Relaxed structures from a DFT study of SiH3N(C(CH3)(NCH3))(CH3) adsorbed on Ni-terminated δ-Ni2Si(100) (axes b < a < c)

They can include metastable forms and reference structures, such as a clean host or a free molecule. Learned potentials proposed many of the starting structures, and made any amorphous part.

A slab (C4H12N2Ni48Si25), relaxed in rev-vdW-DF2 with the first 32 atoms held:
91
Lattice="10.2355 0 0 -0.551 10.2207 0 0 0 25" pbc="T T F"
Ni 0.311 1.679 6
Ni 7.85 4.234 6
Ni 5.154 6.789 6
Ni 2.457 9.344 6
Ni 4.737 0.949 6.646
Ni 2.041 3.504 6.646
Ni 9.58 6.059 6.646
Ni 6.883 8.614 6.646
Si 9.008 0.055 6.872
Si 6.311 2.61 6.872
Si 3.615 5.165 6.872
Si 0.918 7.72 6.872
Si 2.542 1.332 7.232
Si -0.155 3.887 7.232
Si 7.384 6.443 7.232
Si 4.687 8.998 7.232
Ni 8.507 2.226 7.459
Ni 5.81 4.782 7.459
Ni 3.114 7.337 7.459
Ni 0.417 9.892 7.459
Ni 6.777 0.401 8.104
Ni 4.081 2.956 8.104
Ni 1.384 5.511 8.104
Ni 8.923 8.067 8.104
Ni 0.762 2.154 8.508
Ni 8.3 4.709 8.508
Ni 5.604 7.264 8.508
Ni 2.907 9.819 8.508
Ni 9.268 0.329 9.154
Ni 6.571 2.884 9.154
Ni 3.874 5.439 9.154
Ni 1.178 7.994 9.154
Si 4.992 1.232 9.344
Si 7.139 8.883 9.27
Si 2.301 3.78 9.364
Si 9.849 6.325 9.352
Si 8.75 2.487 9.725
Si 6.039 5.015 9.8
Si 3.341 7.582 9.79
Si 0.645 10.125 9.787
Ni 2.772 1.577 9.941
Ni 0.086 4.137 9.936
Ni 7.617 6.679 9.901
Ni 4.934 9.265 9.902
Ni 4.481 3.41 10.535
Ni 1.808 5.952 10.533
Ni 7.232 0.943 10.627
Ni 9.361 8.445 10.579
Ni 0.275 1.723 11.034
Ni 2.52 9.397 11.033
Ni 7.892 4.16 11.076
Ni 5.166 6.825 11.062
Ni 6.857 8.602 11.473
Ni 4.752 0.919 11.582
Ni 2.012 3.46 11.597
Ni 9.508 6.031 11.586
Si 8.977 0.01 11.969
Si 6.264 2.536 12.227
Ni 5.786 4.753 12.221
Si 7.337 6.459 12.209
Ni 3.048 7.319 12.234
Si 4.677 8.962 12.223
Ni 0.424 9.872 12.19
Si 2.55 1.312 12.276
Si -0.183 3.871 12.257
Si 3.543 5.101 12.297
Si 0.792 7.635 12.293
Ni 8.518 2.197 12.614
Ni 4.065 2.917 12.895
Ni 1.333 5.469 12.879
Ni 6.796 0.301 12.994
Ni 8.817 8.14 12.986
H 9.061 2.539 14.023
H 6.375 10.12 14.521
Si 8.124 1.12 14.591
H 8.606 6.066 14.753
N 8.778 8.154 14.927
H 0.593 1.901 15.112
N 9.538 0.251 15.275
C 8.703 6.819 15.541
C 9.001 9.164 15.729
H 7.595 1.889 15.766
C 0.301 1.158 15.87
H 1.208 0.602 16.142
H 9.615 6.589 16.117
H 7.83 6.734 16.21
H -0.074 1.699 16.757
C 9.298 8.937 17.194
H 0.027 8.424 17.338
H 8.525 8.291 17.636
H 9.316 9.879 17.75

A slab (C4H12N2Ni48Si25), relaxed in rev-vdW-DF2 with the first 32 atoms held:
91
Lattice="10.2355 0 0 -0.551 10.2207 0 0 0 25" pbc="T T F"
Ni 0.311 1.679 6
Ni 7.85 4.234 6
Ni 5.154 6.789 6
Ni 2.457 9.344 6
Ni 4.737 0.949 6.646
Ni 2.041 3.504 6.646
Ni 9.58 6.059 6.646
Ni 6.883 8.614 6.646
Si 9.008 0.055 6.872
Si 6.311 2.61 6.872
Si 3.615 5.165 6.872
Si 0.918 7.72 6.872
Si 2.542 1.332 7.232
Si -0.155 3.887 7.232
Si 7.384 6.443 7.232
Si 4.687 8.998 7.232
Ni 8.507 2.226 7.459
Ni 5.81 4.782 7.459
Ni 3.114 7.337 7.459
Ni 0.417 9.892 7.459
Ni 6.777 0.401 8.104
Ni 4.081 2.956 8.104
Ni 1.384 5.511 8.104
Ni 8.923 8.067 8.104
Ni 0.762 2.154 8.508
Ni 8.3 4.709 8.508
Ni 5.604 7.264 8.508
Ni 2.907 9.819 8.508
Ni 9.268 0.329 9.154
Ni 6.571 2.884 9.154
Ni 3.874 5.439 9.154
Ni 1.178 7.994 9.154
Si 2.304 3.767 9.313
Si 9.835 6.341 9.341
Si 7.145 8.889 9.338
Si 4.995 1.222 9.366
Si 8.729 2.456 9.795
Si 6.045 5.019 9.783
Si 3.327 7.584 9.789
Si 0.646 10.127 9.785
Ni 2.774 1.574 9.941
Ni 0.079 4.13 9.895
Ni 7.625 6.696 9.925
Ni 4.92 9.244 9.918
Ni 7.177 0.845 10.534
Ni 4.509 3.372 10.567
Ni 1.777 5.933 10.557
Ni 9.372 8.543 10.571
Ni 0.345 1.671 11.05
Ni 7.888 4.265 11.033
Ni 5.184 6.822 11.03
Ni 2.483 9.428 11.032
Ni 1.999 3.431 11.532
Ni 4.71 0.947 11.622
Ni 9.565 6.015 11.571
Ni 6.856 8.579 11.559
Si 3.6 5.164 12.014
Ni 8.461 2.183 12.236
Si -0.203 3.84 12.18
Ni 5.809 4.742 12.224
Ni 3.062 7.344 12.197
Si 4.68 8.981 12.233
Si 8.381 10.189 12.224
Si 2.553 1.3 12.322
Si 7.363 6.411 12.251
Si 0.818 7.603 12.277
Si 6.232 2.524 12.369
Ni 0.374 9.824 12.353
Ni 6.76 0.334 12.908
Ni 1.41 5.375 12.936
Ni 8.845 8 12.909
Ni 3.983 3.025 12.953
N 1.916 0.634 13.973
H 2.801 9.311 14.08
Si 2.39 3.857 14.31
H 3.855 2.75 14.445
H 1.296 5.44 14.43
C 1.031 1.323 14.792
C 2.221 9.94 14.766
N 1.065 2.639 14.906
H 9.242 0.853 15.272
H 9.26 3.056 15.329
H -0.449 9.685 15.328
H 3.463 0.307 15.394
H 1.612 9.276 15.397
C 0.021 0.531 15.567
C 0.024 3.278 15.734
H 2.772 4.32 15.689
H 0.164 4.363 15.708
H 0.119 0.688 16.653
H 0.087 2.933 16.776

A slab (C4H12N2Ni48Si25), relaxed in rev-vdW-DF2 with the first 32 atoms held:
91
Lattice="10.2355 0 0 -0.551 10.2207 0 0 0 25" pbc="T T F"
Ni 0.311 1.679 6
Ni 7.85 4.234 6
Ni 5.154 6.789 6
Ni 2.457 9.344 6
Ni 4.737 0.949 6.646
Ni 2.041 3.504 6.646
Ni 9.58 6.059 6.646
Ni 6.883 8.614 6.646
Si 9.008 0.055 6.872
Si 6.311 2.61 6.872
Si 3.615 5.165 6.872
Si 0.918 7.72 6.872
Si 2.542 1.332 7.232
Si -0.155 3.887 7.232
Si 7.384 6.443 7.232
Si 4.687 8.998 7.232
Ni 8.507 2.226 7.459
Ni 5.81 4.782 7.459
Ni 3.114 7.337 7.459
Ni 0.417 9.892 7.459
Ni 6.777 0.401 8.104
Ni 4.081 2.956 8.104
Ni 1.384 5.511 8.104
Ni 8.923 8.067 8.104
Ni 0.762 2.154 8.508
Ni 8.3 4.709 8.508
Ni 5.604 7.264 8.508
Ni 2.907 9.819 8.508
Ni 9.268 0.329 9.154
Ni 6.571 2.884 9.154
Ni 3.874 5.439 9.154
Ni 1.178 7.994 9.154
Si 4.988 1.232 9.342
Si 9.847 6.327 9.311
Si 7.14 8.888 9.301
Si 2.305 3.776 9.359
Si 0.665 10.152 9.704
Si 8.732 2.459 9.795
Si 6.043 5.027 9.788
Si 3.333 7.585 9.802
Ni 2.775 1.583 9.942
Ni 0.079 4.124 9.921
Ni 7.639 6.707 9.902
Ni 4.914 9.246 9.902
Ni 4.497 3.405 10.533
Ni 1.823 5.929 10.528
Ni 7.142 0.849 10.585
Ni 9.433 8.569 10.631
Ni 7.892 4.282 11.044
Ni 5.194 6.823 11.05
Ni 0.355 1.603 11.056
Ni 2.34 9.382 11.106
Ni 9.567 6.057 11.528
Ni 6.868 8.589 11.52
Ni 4.693 0.89 11.568
Ni 1.987 3.463 11.589
Si 8.399 10.21 12.036
Ni 8.488 2.211 12.205
Si -0.181 3.893 12.244
Ni 5.781 4.738 12.228
Si 7.364 6.417 12.216
Ni 3.094 7.306 12.219
Si 0.861 7.683 12.186
Si 4.682 8.977 12.204
Si 2.505 1.297 12.274
Si 6.227 2.512 12.251
Si 3.536 5.083 12.293
Ni 0.368 9.907 12.727
Ni 4.032 2.901 12.873
Ni 1.332 5.498 12.881
Ni 6.778 0.366 13.005
Ni 8.881 8.007 12.976
H 1.128 0.186 14.208
H 9.009 1.843 14.266
H 8.714 7.757 14.505
Si 9.697 9.174 14.708
N 6.676 0.114 14.964
H 4.619 0.504 14.995
H 4.46 8.999 15.169
C 9.122 1.463 15.31
N 8.974 0.014 15.428
C 4.778 10.021 15.449
C 7.138 9.737 15.547
H 10.125 1.751 15.657
H 0.316 8.631 15.807
H 8.355 1.961 15.919
H 6.356 7.751 15.897
C 6.957 8.519 16.409
H 4.718 10.117 16.546
H 7.922 8.096 16.708
H 6.418 8.799 17.33

A slab (C4H12N2Ni48Si25), relaxed in rev-vdW-DF2 with the first 32 atoms held:
91
Lattice="10.2355 0 0 -0.551 10.2207 0 0 0 25" pbc="T T F"
Ni 0.311 1.679 6
Ni 7.85 4.234 6
Ni 5.154 6.789 6
Ni 2.457 9.344 6
Ni 4.737 0.949 6.646
Ni 2.041 3.504 6.646
Ni 9.58 6.059 6.646
Ni 6.883 8.614 6.646
Si 9.008 0.055 6.872
Si 6.311 2.61 6.872
Si 3.615 5.165 6.872
Si 0.918 7.72 6.872
Si 2.542 1.332 7.232
Si -0.155 3.887 7.232
Si 7.384 6.443 7.232
Si 4.687 8.998 7.232
Ni 8.507 2.226 7.459
Ni 5.81 4.782 7.459
Ni 3.114 7.337 7.459
Ni 0.417 9.892 7.459
Ni 6.777 0.401 8.104
Ni 4.081 2.956 8.104
Ni 1.384 5.511 8.104
Ni 8.923 8.067 8.104
Ni 0.762 2.154 8.508
Ni 8.3 4.709 8.508
Ni 5.604 7.264 8.508
Ni 2.907 9.819 8.508
Ni 9.268 0.329 9.154
Ni 6.571 2.884 9.154
Ni 3.874 5.439 9.154
Ni 1.178 7.994 9.154
Si 2.31 3.774 9.346
Si 9.831 6.329 9.254
Si 4.999 1.224 9.359
Si 7.138 8.898 9.364
Si 3.362 7.598 9.706
Si 8.74 2.464 9.794
Si 6.025 5.027 9.805
Si 0.643 10.132 9.79
Ni 2.775 1.576 9.94
Ni 0.099 4.148 9.904
Ni 7.603 6.684 9.91
Ni 4.924 9.25 9.939
Ni 7.189 0.846 10.534
Ni 4.507 3.38 10.534
Ni 9.288 8.522 10.559
Ni 1.925 5.999 10.651
Ni 0.367 1.741 11.035
Ni 7.869 4.235 11.07
Ni 5.045 6.83 11.09
Ni 2.513 9.294 11.053
Ni 9.562 6.023 11.44
Ni 4.693 0.931 11.59
Ni 2.006 3.525 11.584
Ni 6.858 8.531 11.599
Si 0.92 7.696 11.94
Ni 8.491 2.139 12.238
Si -0.206 3.853 12.214
Ni 5.761 4.755 12.223
Si 3.52 5.14 12.243
Si 7.377 6.38 12.224
Si 4.646 8.974 12.241
Ni 0.393 9.891 12.197
Si 2.517 1.336 12.277
Si 6.25 2.539 12.302
Si 8.376 10.122 12.324
Ni 3.056 7.357 12.75
Ni 6.726 0.346 12.879
Ni 4.034 2.944 12.896
Ni 9.019 7.902 12.941
Ni 1.207 5.532 12.986
H 5.096 6.438 14.421
H 8.927 8.012 14.44
H 1.254 5.445 14.516
Si 0.095 6.798 14.504
N 3.296 7.477 14.689
H 5.324 8.095 15
C 4.679 7.202 15.094
N 1.117 7.951 15.472
H 9.543 6.116 15.587
C 2.478 7.973 15.597
H 4.74 6.809 16.121
H 9.497 8.629 16.188
H 0.543 9.841 16.278
C 0.328 8.768 16.405
C 3.028 8.622 16.847
H 4.111 8.747 16.795
H 2.585 9.619 16.974
H 0.494 8.482 17.455
H 2.78 8.04 17.749
